Relaxed structures from a DFT study of one Ru atom on free-standing monolayer 1H-MoSe2 with one Se vacancy in the upper face

They can include metastable forms and reference structures, such as a clean host or a free molecule. Learned potentials proposed many of the starting structures, and made any amorphous part.

A slab (Mo27RuSe53), relaxed in r2SCAN+rVV10:
81
Lattice="14.8664 8.5831 0 -14.8664 8.5831 0 0 0 17" pbc="T T F"
Ru -0.003 15.172 6.16
Se -0.002 0.155 7.193
Se -1.833 14.203 7.266
Se 1.829 14.204 7.268
Se -1.685 2.861 7.443
Se 1.683 2.861 7.443
Se -11.548 8.625 7.406
Se 11.546 8.625 7.406
Se -0.001 11.419 7.446
Se -4.967 2.875 7.503
Se 4.965 2.875 7.503
Se -9.859 5.726 7.475
Se -6.594 5.725 7.522
Se -3.309 5.721 7.516
Se -0.001 5.72 7.494
Se 3.307 5.721 7.516
Se 6.592 5.725 7.522
Se 9.857 5.726 7.475
Se -8.249 8.591 7.509
Se -4.96 8.574 7.528
Se -1.66 8.57 7.511
Se 1.658 8.57 7.511
Se 4.958 8.575 7.528
Se 8.247 8.591 7.509
Se -6.616 11.44 7.513
Se -3.325 11.41 7.489
Se 3.323 11.41 7.489
Se 6.614 11.441 7.513
Mo -0.001 15.349 8.848
Mo -13.281 9.477 9.011
Mo 13.278 9.477 9.011
Mo -0.001 3.766 9.103
Mo -11.565 6.729 9.056
Mo 11.564 6.729 9.056
Mo -9.932 9.544 9.137
Mo -0.001 9.54 9.147
Mo 9.929 9.544 9.137
Mo -4.951 12.407 9.145
Mo -1.631 12.4 9.092
Mo 1.629 12.399 9.092
Mo 4.949 12.407 9.145
Mo -6.607 3.816 9.176
Mo -3.298 3.797 9.154
Mo 3.297 3.797 9.154
Mo 6.605 3.816 9.176
Mo -8.255 6.683 9.166
Mo -4.95 6.67 9.187
Mo -1.649 6.66 9.167
Mo 1.647 6.66 9.167
Mo 4.948 6.67 9.187
Mo 8.253 6.683 9.166
Mo -6.611 9.54 9.18
Mo -3.304 9.534 9.173
Mo 3.302 9.534 9.173
Mo 6.609 9.54 9.18
Se -1.548 14.444 10.616
Se 1.546 14.444 10.616
Se -1.597 2.74 10.745
Se 1.595 2.739 10.744
Se -11.678 8.579 10.733
Se 11.675 8.58 10.734
Se -6.615 5.723 10.838
Se -3.286 5.693 10.831
Se -0.001 5.66 10.799
Se 3.284 5.693 10.831
Se 6.613 5.723 10.838
Se -9.966 5.753 10.776
Se 9.964 5.753 10.776
Se -8.291 8.591 10.821
Se -4.953 8.588 10.84
Se -1.641 8.581 10.82
Se 1.639 8.581 10.82
Se 4.951 8.588 10.84
Se 8.289 8.591 10.821
Se -9.928 11.43 10.819
Se 9.926 11.43 10.819
Se -6.592 11.459 10.826
Se -3.272 11.485 10.793
Se -0.001 11.484 10.774
Se 3.27 11.485 10.794
Se 6.59 11.459 10.826

A slab (Mo27RuSe53, net moment 2 μB), relaxed in r2SCAN+rVV10:
81
Lattice="14.8664 8.5831 0 -14.8664 8.5831 0 0 0 17" pbc="T T F"
Ru -13.187 7.633 5.969
Se 14.815 8.583 7.53
Se 1.655 2.842 7.644
Se -1.687 2.908 7.606
Se 11.532 8.596 7.634
Se -1.664 14.29 7.619
Se 1.682 14.264 7.603
Se -4.969 2.87 7.693
Se 4.963 2.874 7.701
Se -9.889 5.713 7.682
Se -6.604 5.728 7.71
Se -3.317 5.74 7.698
Se -0.003 5.738 7.681
Se 3.304 5.709 7.708
Se 6.605 5.722 7.716
Se 9.9 5.722 7.688
Se -11.577 8.601 7.657
Se -8.249 8.59 7.703
Se -4.958 8.592 7.718
Se -1.66 8.586 7.704
Se 1.657 8.574 7.705
Se 4.959 8.567 7.719
Se 8.251 8.582 7.703
Se -6.608 11.448 7.715
Se -3.308 11.444 7.699
Se -0.008 11.42 7.68
Se 3.32 11.414 7.694
Se 6.611 11.434 7.71
Mo -1.61 1.002 9.2
Mo 0.038 15.288 9.192
Mo 1.529 0.915 9.252
Mo -3.298 3.816 9.334
Mo -0.011 3.792 9.294
Mo 3.284 3.782 9.347
Mo 11.585 6.691 9.301
Mo -9.918 9.549 9.34
Mo 9.92 9.542 9.336
Mo -1.637 12.415 9.326
Mo 1.649 12.386 9.32
Mo 3.295 15.254 9.308
Mo -6.608 3.818 9.363
Mo 6.603 3.816 9.371
Mo -8.267 6.68 9.358
Mo -4.956 6.681 9.371
Mo -1.655 6.673 9.353
Mo 1.647 6.663 9.356
Mo 4.95 6.661 9.376
Mo 8.266 6.679 9.363
Mo -6.613 9.541 9.373
Mo -3.302 9.547 9.368
Mo 0 9.533 9.355
Mo 3.305 9.527 9.367
Mo 6.611 9.53 9.372
Mo -4.949 12.409 9.36
Mo 4.952 12.398 9.353
Se -11.683 8.583 10.938
Se 11.682 8.611 10.929
Se -1.57 14.405 10.927
Se 1.609 14.371 10.94
Se -1.609 2.793 10.958
Se 1.569 2.758 10.96
Se -4.938 2.856 11.004
Se -6.615 5.726 11.023
Se -3.295 5.706 11.014
Se -0.006 5.68 10.989
Se 3.282 5.685 11.018
Se 6.615 5.722 11.03
Se 9.955 5.75 10.997
Se -8.29 8.59 11.019
Se -4.954 8.592 11.03
Se -1.648 8.58 11.018
Se 1.646 8.572 11.018
Se 4.954 8.575 11.031
Se 8.289 8.587 11.019
Se -9.931 11.43 11.016
Se 6.602 11.448 11.02
Se -6.6 11.455 11.026
Se -3.279 11.477 11.01
Se 0.004 11.462 10.994
Se 3.285 11.457 11.007
Se 4.926 14.319 10.996

A slab (Mo27RuSe53, net moment 2 μB), relaxed in r2SCAN+rVV10:
81
Lattice="14.8664 8.5831 0 -14.8664 8.5831 0 0 0 17" pbc="T T F"
Se 1.683 3.253 6.516
Se -1.651 2.858 6.81
Se -0.023 5.851 6.825
Se 3.354 5.854 6.84
Se -1.72 14.249 6.77
Se -4.942 2.869 6.905
Se -6.623 5.734 6.931
Se -3.322 5.741 6.878
Se 6.623 5.747 6.89
Se 9.905 5.733 6.888
Se -11.565 8.557 6.932
Se -8.3 8.59 6.949
Se -4.989 8.585 6.911
Se -1.673 8.628 6.88
Se 4.992 8.638 6.909
Se 8.29 8.607 6.91
Se 11.595 8.596 6.855
Se 1.67 8.655 6.875
Se -9.899 11.432 6.877
Se -6.626 11.444 6.901
Se -3.346 11.43 6.874
Se 0.01 11.458 6.895
Se 3.32 11.459 6.927
Se 6.628 11.464 6.927
Se 1.727 14.246 6.872
Se 0.051 17.107 6.888
Se -9.917 5.735 6.951
Ru 1.671 1.369 8.115
Mo 0.038 3.881 8.391
Mo 3.282 3.903 8.428
Mo -0.017 15.087 8.435
Mo -1.579 0.935 8.473
Mo -3.261 3.824 8.52
Mo 6.592 3.838 8.544
Mo -1.67 6.716 8.522
Mo 1.661 6.741 8.499
Mo 4.986 6.724 8.548
Mo -0.004 9.554 8.543
Mo -4.967 12.405 8.547
Mo -1.688 12.385 8.515
Mo -3.268 15.269 8.51
Mo -6.584 3.824 8.581
Mo -8.27 6.68 8.607
Mo -4.956 6.68 8.569
Mo 8.273 6.693 8.555
Mo -9.973 9.539 8.596
Mo -6.628 9.55 8.578
Mo -3.327 9.55 8.553
Mo 9.971 9.538 8.552
Mo 3.319 9.558 8.571
Mo 6.644 9.559 8.579
Mo 1.653 12.402 8.58
Mo 4.973 12.398 8.594
Mo 3.306 15.216 8.655
Mo -13.849 8.451 9.603
Se 1.632 2.881 10.013
Se -1.534 2.827 10.115
Se 0.006 5.736 10.122
Se -4.887 2.864 10.206
Se 4.883 2.917 10.165
Se -6.588 5.729 10.245
Se -3.273 5.715 10.199
Se 6.616 5.741 10.211
Se 9.943 5.745 10.188
Se 3.298 5.756 10.152
Se -8.281 8.613 10.241
Se -4.963 8.591 10.224
Se -1.66 8.597 10.2
Se 1.646 8.598 10.204
Se 4.98 8.604 10.227
Se 8.319 8.593 10.221
Se 11.708 8.58 10.181
Se -0.038 11.448 10.199
Se 3.303 11.447 10.244
Se 6.643 11.448 10.248
Se -6.628 11.474 10.215
Se -3.321 11.455 10.206
Se -1.647 14.308 10.167
Se 1.583 14.328 10.29
Se 4.983 14.266 10.278
Se -11.455 8.446 10.484

A slab (Mo27RuSe53, net moment 2 μB), relaxed in r2SCAN+rVV10:
81
Lattice="14.8664 8.5831 0 -14.8664 8.5831 0 0 0 17" pbc="T T F"
Se 14.714 8.495 6.42
Se 11.538 8.6 6.709
Se -1.65 14.276 6.709
Se -1.627 2.885 6.791
Se -6.601 5.724 6.83
Se -3.307 5.72 6.809
Se 9.871 5.699 6.798
Se 8.248 8.549 6.803
Se -4.979 8.593 6.849
Se -1.661 8.61 6.799
Se 1.657 8.588 6.83
Se 4.952 8.559 6.849
Se 3.3 11.443 6.81
Se 6.625 11.423 6.799
Se 9.921 11.437 6.789
Se -3.339 11.453 6.802
Se -0.002 11.457 6.789
Se 1.684 14.316 6.791
Se -9.886 5.718 6.869
Se 0.009 5.746 6.869
Se 3.295 5.681 6.943
Se 6.563 5.657 6.905
Se -8.299 8.597 6.943
Se -6.686 11.439 6.905
Se 1.643 2.878 6.996
Se -11.552 8.568 6.996
Se 4.829 2.789 7.139
Mo 1.29 0.745 8.306
Mo 13.276 9.465 8.299
Mo -0.032 15.348 8.299
Mo 11.586 6.69 8.376
Mo 9.925 9.523 8.431
Mo -1.657 12.417 8.431
Mo -3.297 3.788 8.455
Mo -8.208 6.648 8.539
Mo -4.94 6.66 8.486
Mo -1.681 6.718 8.467
Mo 1.653 6.735 8.539
Mo 8.258 6.667 8.49
Mo 6.631 9.528 8.471
Mo -3.3 9.562 8.47
Mo -0.008 9.567 8.462
Mo 3.297 9.558 8.487
Mo -4.964 12.402 8.49
Mo 1.631 12.417 8.455
Mo 4.978 12.352 8.468
Mo 8.281 12.376 8.462
Mo 6.586 3.803 8.625
Mo -0.044 3.867 8.559
Mo 4.957 6.694 8.553
Mo -6.59 9.53 8.553
Mo 3.327 15.195 8.558
Mo 3.208 3.957 8.789
Mo -9.836 9.383 8.788
Ru 2.482 1.434 9.973
Se 11.677 8.571 10.03
Se -1.606 14.41 10.03
Se -1.642 2.72 10.081
Se -3.291 5.69 10.128
Se 9.969 5.756 10.102
Se -1.659 8.627 10.126
Se 8.301 8.583 10.123
Se 6.641 11.417 10.126
Se 9.932 11.408 10.112
Se -3.283 11.481 10.123
Se -0.021 11.481 10.112
Se 3.281 11.472 10.129
Se 1.535 14.384 10.081
Se -6.549 5.663 10.157
Se 6.634 5.758 10.213
Se -0.08 5.851 10.159
Se -4.894 8.568 10.155
Se 4.973 8.644 10.155
Se 1.63 8.664 10.157
Se -6.563 11.45 10.213
Se 5.026 14.172 10.159
Se 4.938 2.851 10.346
Se 3.313 5.933 10.293
Se -8.072 8.487 10.293
Se 1.467 3.438 10.579
Se -11.156 8.137 10.578

A slab (Mo27RuSe53, net moment 2 μB), relaxed in r2SCAN+rVV10:
81
Lattice="14.8664 8.5831 0 -14.8664 8.5831 0 0 0 17" pbc="T T F"
Se -1.961 14.087 6.635
Se -0.228 16.952 6.611
Se 11.484 8.58 6.847
Se -1.568 2.8 6.938
Se 1.767 3.103 6.917
Se -9.778 5.698 6.892
Se 9.763 5.685 6.889
Se 3.342 5.923 6.948
Se -11.483 8.615 6.899
Se -3.398 11.343 6.91
Se -0.014 11.447 6.914
Se 1.647 14.35 6.888
Se -4.905 2.878 6.969
Se 4.956 2.953 7.009
Se -6.554 5.724 6.989
Se -3.254 5.696 6.979
Se 0.035 5.775 6.991
Se 6.565 5.774 6.97
Se -4.956 8.537 6.973
Se -8.232 8.594 6.975
Se -1.646 8.581 6.963
Se 8.246 8.622 6.954
Se 1.665 8.665 6.976
Se 4.97 8.688 6.985
Se -6.653 11.423 6.953
Se 3.304 11.511 6.966
Se 6.652 11.474 6.983
Mo -0.471 15.034 8.29
Mo -13.455 8.037 8.412
Mo 13.237 9.343 8.438
Mo 11.469 6.62 8.47
Mo -1.749 12.349 8.52
Mo -6.555 3.822 8.642
Mo -3.218 3.771 8.616
Mo 0.086 3.828 8.613
Mo 6.62 3.863 8.631
Mo 3.34 4.103 8.649
Mo -11.332 6.6 8.583
Mo -4.907 6.65 8.646
Mo -8.221 6.681 8.642
Mo -1.632 6.693 8.634
Mo 8.224 6.706 8.602
Mo 1.687 6.779 8.644
Mo 4.965 6.798 8.65
Mo -6.592 9.527 8.634
Mo -3.32 9.505 8.618
Mo 9.939 9.532 8.594
Mo -9.851 9.557 8.643
Mo -0.013 9.586 8.613
Mo 3.307 9.633 8.641
Mo 6.639 9.588 8.641
Mo -4.997 12.376 8.579
Mo 4.987 12.442 8.628
Mo 1.602 12.466 8.567
Ru 2.242 1.57 8.674
Se 1.459 14.583 10.073
Se -1.522 2.642 10.172
Se 9.879 5.723 10.213
Se 11.655 8.49 10.173
Se -3.341 11.429 10.241
Se -0.049 11.525 10.226
Se -1.802 14.276 10.186
Se -4.878 2.838 10.275
Se 4.972 2.952 10.277
Se -9.84 5.712 10.348
Se -6.559 5.721 10.304
Se -3.238 5.671 10.293
Se 0.022 5.753 10.271
Se 6.613 5.778 10.289
Se -11.506 8.578 10.286
Se -8.229 8.602 10.309
Se -4.939 8.563 10.297
Se -1.644 8.605 10.284
Se 8.302 8.602 10.276
Se 1.641 8.686 10.296
Se 4.973 8.699 10.31
Se -6.605 11.454 10.277
Se 6.642 11.479 10.298
Se 3.254 11.57 10.267
Se 1.72 3.105 10.389
Se 3.338 5.924 10.354

A slab (Mo27RuSe53), relaxed in r2SCAN+rVV10:
81
Lattice="14.8664 8.5831 0 -14.8664 8.5831 0 0 0 17" pbc="T T F"
Se 1.685 3.253 6.517
Se -1.649 2.857 6.811
Se -0.021 5.851 6.825
Se 3.356 5.854 6.84
Se -1.718 14.249 6.771
Se -4.941 2.868 6.905
Se -6.621 5.733 6.931
Se -3.32 5.74 6.879
Se 6.625 5.747 6.891
Se 9.907 5.733 6.889
Se -11.562 8.556 6.932
Se -8.297 8.589 6.949
Se -4.987 8.585 6.912
Se -1.672 8.627 6.88
Se 4.994 8.638 6.91
Se 8.292 8.606 6.91
Se 11.597 8.595 6.855
Se 1.672 8.655 6.876
Se -9.897 11.432 6.877
Se -6.624 11.443 6.902
Se -3.344 11.43 6.875
Se 0.011 11.457 6.896
Se 3.322 11.459 6.928
Se 6.63 11.464 6.927
Se 1.729 14.245 6.873
Se 0.054 17.107 6.888
Se -9.915 5.734 6.951
Ru 1.674 1.368 8.114
Mo 0.039 3.881 8.391
Mo 3.284 3.903 8.427
Mo -0.015 15.086 8.436
Mo -1.577 0.934 8.474
Mo -3.26 3.823 8.52
Mo 6.594 3.837 8.544
Mo -1.668 6.715 8.522
Mo 1.662 6.74 8.499
Mo 4.988 6.723 8.549
Mo -0.002 9.554 8.544
Mo -4.964 12.404 8.548
Mo -1.686 12.385 8.516
Mo -3.266 15.268 8.511
Mo -6.582 3.823 8.582
Mo -8.268 6.679 8.607
Mo -4.954 6.679 8.569
Mo 8.275 6.692 8.556
Mo -9.971 9.539 8.596
Mo -6.626 9.549 8.578
Mo -3.325 9.549 8.553
Mo 9.972 9.537 8.553
Mo 3.32 9.558 8.572
Mo 6.646 9.558 8.58
Mo 1.654 12.402 8.581
Mo 4.974 12.398 8.595
Mo 3.309 15.216 8.655
Mo -13.847 8.452 9.604
Se 1.634 2.881 10.013
Se -1.533 2.826 10.114
Se 0.008 5.735 10.122
Se -4.885 2.864 10.206
Se 4.885 2.916 10.166
Se -6.586 5.728 10.245
Se -3.271 5.715 10.199
Se 6.618 5.74 10.212
Se 9.945 5.744 10.189
Se 3.299 5.755 10.152
Se -8.279 8.612 10.242
Se -4.961 8.591 10.224
Se -1.658 8.596 10.2
Se 1.648 8.597 10.204
Se 4.982 8.604 10.228
Se 8.32 8.593 10.221
Se 11.709 8.58 10.182
Se -0.036 11.448 10.2
Se 3.305 11.447 10.244
Se 6.645 11.447 10.249
Se -6.626 11.473 10.216
Se -3.319 11.455 10.207
Se -1.645 14.308 10.168
Se 1.586 14.328 10.291
Se 4.985 14.266 10.279
Se -11.453 8.446 10.483

A slab (Mo27RuSe53, net moment 2 μB), relaxed in r2SCAN+rVV10:
81
Lattice="14.8664 8.5831 0 -14.8664 8.5831 0 0 0 17" pbc="T T F"
Se -0.46 16.716 6.437
Se 1.82 3.45 6.68
Se -1.642 2.87 6.79
Se 11.351 8.507 6.833
Se -0.008 5.943 6.932
Se -3.306 5.746 7.008
Se 9.88 11.438 6.991
Se -1.713 14.146 6.972
Se -5.024 14.245 7.037
Se 1.66 14.269 7.041
Se -6.612 5.724 7.072
Se 6.598 5.72 7.107
Se 3.38 5.867 7.075
Se -11.61 8.597 7.12
Se -8.268 8.582 7.112
Se -4.957 8.582 7.09
Se -1.659 8.641 7.086
Se 4.957 8.623 7.126
Se 8.195 8.567 7.065
Se 1.672 8.655 7.104
Se -9.874 11.442 7.085
Se -6.613 11.424 7.097
Se -3.325 11.411 7.092
Se 0.011 11.44 7.102
Se 6.601 11.439 7.092
Se 3.304 11.454 7.119
Se 4.966 14.288 7.092
Ru 0.685 1.464 7.193
Mo 13.138 9.314 8.289
Mo 0.059 3.97 8.433
Mo -0.091 15.282 8.522
Mo -3.265 3.768 8.574
Mo 9.916 9.515 8.646
Mo -3.319 15.24 8.6
Mo -6.583 3.803 8.711
Mo 3.36 3.896 8.676
Mo -4.939 6.654 8.716
Mo -1.646 6.691 8.683
Mo 1.648 6.719 8.711
Mo 8.261 6.672 8.734
Mo -4.962 12.384 8.746
Mo -1.664 12.371 8.738
Mo 3.307 15.251 8.739
Mo -8.256 6.662 8.751
Mo 4.98 6.719 8.783
Mo -9.932 9.542 8.766
Mo -6.599 9.526 8.758
Mo -3.315 9.533 8.761
Mo 6.617 9.549 8.767
Mo 0 9.554 8.766
Mo 3.309 9.568 8.791
Mo -8.248 12.389 8.761
Mo 1.639 12.421 8.758
Mo 4.968 12.395 8.764
Mo -13.183 9.25 8.913
Se -1.493 2.661 10.015
Se 1.61 2.831 10.195
Se 11.706 8.576 10.207
Se -4.857 2.836 10.299
Se -3.255 5.621 10.307
Se -0.006 5.661 10.299
Se -1.633 14.405 10.287
Se 1.532 14.443 10.325
Se 4.927 2.888 10.395
Se -6.576 5.698 10.384
Se 3.292 5.738 10.39
Se 6.635 5.724 10.421
Se -4.948 8.54 10.407
Se -8.253 8.579 10.404
Se -1.657 8.554 10.397
Se 1.644 8.583 10.421
Se 8.322 8.592 10.377
Se -6.599 11.434 10.42
Se -3.308 11.45 10.419
Se -0.008 11.466 10.423
Se 3.295 11.491 10.437
Se 6.653 11.458 10.411
Se -4.908 14.33 10.353
Se 4.955 14.291 10.409
Se 4.974 8.615 10.45
Se -11.444 8.479 10.563

A slab (Mo27RuSe53), relaxed in r2SCAN+rVV10:
81
Lattice="14.8664 8.5831 0 -14.8664 8.5831 0 0 0 17" pbc="T T F"
Se 0.004 0.005 6.728
Se -1.655 2.88 6.814
Se 1.661 2.886 6.816
Se -11.545 8.59 6.811
Se 11.552 8.589 6.813
Se -1.664 14.296 6.814
Se 1.662 14.299 6.811
Se -4.952 2.867 6.878
Se 4.957 2.868 6.876
Se -9.889 5.717 6.861
Se -6.598 5.727 6.889
Se -3.303 5.729 6.885
Se 0.001 5.747 6.869
Se 3.308 5.734 6.883
Se 6.602 5.728 6.889
Se 9.895 5.721 6.868
Se -8.257 8.592 6.885
Se -4.955 8.588 6.898
Se -1.653 8.596 6.89
Se 1.656 8.596 6.89
Se 4.958 8.592 6.898
Se 8.26 8.591 6.885
Se -6.61 11.445 6.889
Se -3.306 11.445 6.882
Se 3.304 11.449 6.885
Se 6.614 11.445 6.889
Se 0.002 11.45 6.876
Mo -1.612 0.938 8.422
Mo 1.613 0.933 8.416
Mo 0.003 15.314 8.414
Mo -6.599 3.818 8.544
Mo -3.286 3.804 8.524
Mo 0.002 3.807 8.49
Mo 3.294 3.81 8.521
Mo 6.603 3.818 8.544
Mo -11.566 6.686 8.485
Mo -8.26 6.681 8.537
Mo -1.649 6.681 8.54
Mo 1.652 6.681 8.54
Mo 8.262 6.683 8.539
Mo 11.576 6.689 8.488
Mo -9.933 9.54 8.523
Mo 0.002 9.55 8.545
Mo 9.936 9.539 8.524
Mo -4.953 12.406 8.538
Mo -1.646 12.42 8.52
Mo 1.645 12.427 8.523
Mo 4.957 12.407 8.537
Mo -4.95 6.677 8.552
Mo 4.953 6.68 8.551
Mo -6.612 9.542 8.551
Mo -3.302 9.548 8.551
Mo 3.303 9.55 8.552
Mo 6.616 9.543 8.551
Se -1.595 2.783 10.146
Se 1.603 2.79 10.135
Se -11.666 8.576 10.14
Se 11.666 8.584 10.145
Se -1.609 14.394 10.135
Se 1.612 14.411 10.139
Se -4.934 2.856 10.189
Se 4.937 2.857 10.188
Se -9.932 5.742 10.177
Se -6.609 5.727 10.203
Se -3.289 5.705 10.196
Se 0.001 5.7 10.178
Se 3.293 5.708 10.196
Se 6.612 5.727 10.203
Se 9.937 5.743 10.177
Se -8.286 8.589 10.195
Se -4.955 8.589 10.208
Se -1.647 8.588 10.203
Se 1.65 8.589 10.204
Se 4.958 8.591 10.208
Se 8.289 8.59 10.196
Se -6.606 11.455 10.203
Se -3.29 11.472 10.195
Se 0.001 11.475 10.188
Se 3.291 11.477 10.195
Se 6.609 11.455 10.203
Ru -14.837 8.572 10.272

A slab (Mo27RuSe53, net moment 2 μB), relaxed in r2SCAN+rVV10:
81
Lattice="14.8664 8.5831 0 -14.8664 8.5831 0 0 0 17" pbc="T T F"
Se 11.371 8.501 6.291
Se 4.964 2.965 6.381
Se -8.119 8.486 6.375
Se -4.967 2.872 6.499
Se -1.657 2.879 6.484
Se -6.596 5.696 6.536
Se -3.29 5.691 6.526
Se 3.275 5.741 6.529
Se 6.573 5.729 6.492
Se 0.001 5.793 6.496
Se -4.888 8.544 6.49
Se -1.638 8.597 6.534
Se 4.915 8.613 6.525
Se 8.173 8.584 6.482
Se -6.616 11.425 6.474
Se -3.301 11.434 6.502
Se 6.581 11.469 6.537
Se -5.026 14.261 6.457
Se -1.664 14.274 6.463
Se -9.985 5.764 6.627
Se 1.649 8.616 6.557
Se 0.008 11.467 6.56
Se 3.286 11.484 6.571
Se 1.658 14.352 6.628
Se -0.026 17.147 6.569
Se -11.578 8.619 6.745
Se 1.607 2.795 6.751
Mo -9.675 9.64 7.93
Mo 12.952 9.339 7.961
Mo 6.574 3.8 8.129
Mo 8.223 6.668 8.136
Mo 11.5 6.66 8.081
Mo -6.552 9.499 8.113
Mo 9.866 9.509 8.108
Mo -4.979 12.381 8.134
Mo -0.112 15.257 8.142
Mo -3.29 3.765 8.154
Mo 3.362 3.87 8.216
Mo 0 4.001 8.215
Mo -8.242 6.679 8.183
Mo -4.927 6.657 8.181
Mo -1.651 6.683 8.191
Mo 1.639 6.7 8.209
Mo 4.942 6.697 8.171
Mo -3.301 9.539 8.174
Mo 6.577 9.546 8.177
Mo -0.01 9.555 8.209
Mo 3.295 9.565 8.215
Mo -1.688 12.417 8.18
Mo 1.63 12.419 8.242
Mo 4.959 12.403 8.226
Mo 8.265 12.379 8.188
Mo -11.602 6.708 8.377
Ru 0.433 1.429 8.451
Mo -12.061 9.588 8.954
Se -1.531 2.601 9.754
Se -6.586 5.715 9.839
Se -3.284 5.66 9.834
Se 6.596 5.696 9.804
Se 9.879 5.707 9.774
Se 11.502 8.514 9.77
Se -8.252 8.619 9.751
Se -4.946 8.573 9.826
Se -1.675 8.598 9.85
Se 8.241 8.569 9.8
Se -9.941 11.316 9.846
Se -6.623 11.416 9.773
Se 9.935 11.392 9.81
Se -3.34 11.458 9.825
Se -1.741 14.373 9.817
Se -9.853 5.705 9.891
Se -0.026 5.818 9.908
Se 3.333 5.768 9.86
Se 1.646 8.611 9.868
Se 4.954 8.59 9.85
Se 6.623 11.432 9.861
Se -0.05 11.462 9.865
Se 3.299 11.465 9.891
Se 1.473 14.343 9.883
Se 1.672 3.074 10.036
Se -11.709 8.098 10.709

A slab (Mo27RuSe53, net moment 2 μB), relaxed in r2SCAN+rVV10:
81
Lattice="14.8664 8.5831 0 -14.8664 8.5831 0 0 0 17" pbc="T T F"
Se 1.503 3.39 6.614
Se -11.185 8.2 6.615
Se 0.055 0.038 6.871
Se 4.912 2.842 6.878
Se 3.296 5.883 6.929
Se -8.129 8.506 6.929
Se 11.543 8.6 6.944
Se -1.653 14.29 6.945
Se -1.713 2.866 6.974
Se -6.581 5.684 7.043
Se 6.588 5.741 6.971
Se 9.899 5.722 6.99
Se -0.078 5.832 7.033
Se -4.928 8.566 7.045
Se 1.626 8.636 7.044
Se 4.947 8.626 7.045
Se 8.244 8.589 7.023
Se -6.606 11.429 6.971
Se -3.311 11.439 7.024
Se -0.021 11.44 7.043
Se 9.89 11.438 7.042
Se 5.006 14.193 7.033
Se 1.62 14.26 6.975
Se -3.325 5.724 7.053
Se -1.674 8.608 7.059
Se 3.289 11.435 7.054
Se 6.611 11.423 7.059
Ru 2.333 1.354 7.414
Mo 3.184 3.918 8.464
Mo -9.887 9.392 8.464
Mo -0.048 3.836 8.609
Mo 6.569 3.799 8.576
Mo 11.59 6.699 8.611
Mo 13.239 9.506 8.566
Mo 3.292 15.217 8.611
Mo -0.02 15.307 8.567
Mo -3.319 3.797 8.69
Mo -8.237 6.659 8.668
Mo -4.962 6.663 8.716
Mo -1.695 6.705 8.72
Mo 1.642 6.714 8.668
Mo 4.941 6.686 8.654
Mo 8.243 6.667 8.651
Mo -6.611 9.53 8.654
Mo 3.283 9.548 8.716
Mo 6.612 9.528 8.711
Mo 9.919 9.519 8.672
Mo -3.315 9.556 8.711
Mo -0.023 9.554 8.719
Mo -4.977 12.399 8.651
Mo -1.669 12.425 8.673
Mo 1.624 12.404 8.692
Mo 4.953 12.356 8.721
Mo 8.256 12.38 8.719
Mo 1.184 0.69 9.093
Se 4.83 2.796 10.096
Se -1.613 2.775 10.279
Se 1.594 2.879 10.292
Se -0.016 5.71 10.314
Se 3.284 5.679 10.275
Se 6.58 5.668 10.282
Se 9.926 5.738 10.284
Se -11.581 8.535 10.293
Se 8.278 8.545 10.34
Se -8.312 8.598 10.275
Se 11.659 8.57 10.286
Se -6.674 11.459 10.281
Se -3.333 11.49 10.34
Se 4.932 14.308 10.315
Se -1.622 14.406 10.286
Se 1.591 14.392 10.28
Se -6.623 5.717 10.367
Se -3.316 5.695 10.376
Se -4.985 8.599 10.351
Se -1.677 8.604 10.386
Se 1.633 8.582 10.367
Se 4.948 8.56 10.352
Se 6.607 11.422 10.386
Se 9.917 11.407 10.356
Se -0.035 11.478 10.357
Se 3.268 11.458 10.377
